Relaxed point defects in Zr7O6C3 (P-31m)

Each is one defect in a periodic cell, named by the atoms that it adds and removes. Nearby atoms may have rearranged, and its site needn't be the most stable one. Unless it was free, the lattice is the bulk crystal's, which may come from another functional.

One interstitial He atom (C3HeO6Zr7), relaxed in r2SCAN with the lattice free:
17
Lattice="2.8259 4.8946 0 0 -9.7892 0 -2.8259 -4.8946 -7.8923" pbc="T T T"
He 0 -3.263 -7.786
Zr 0 0 -7.786
O -0.847 -11.228 -6.433
O -0.822 -8.337 -6.433
O -1.157 -4.909 -6.433
Zr 0.912 -4.895 -5.141
Zr 0.957 -1.657 -5.141
Zr 0.956 1.657 -5.141
C 0 -6.526 -3.84
C 0 -3.263 -3.84
C 0 0 -3.84
Zr 1.869 -3.237 -2.539
Zr 1.914 0 -2.539
Zr 1.869 3.238 -2.539
O 0.823 -8.337 -1.247
O 1.157 -4.908 -1.247
O 0.847 -1.439 -1.247
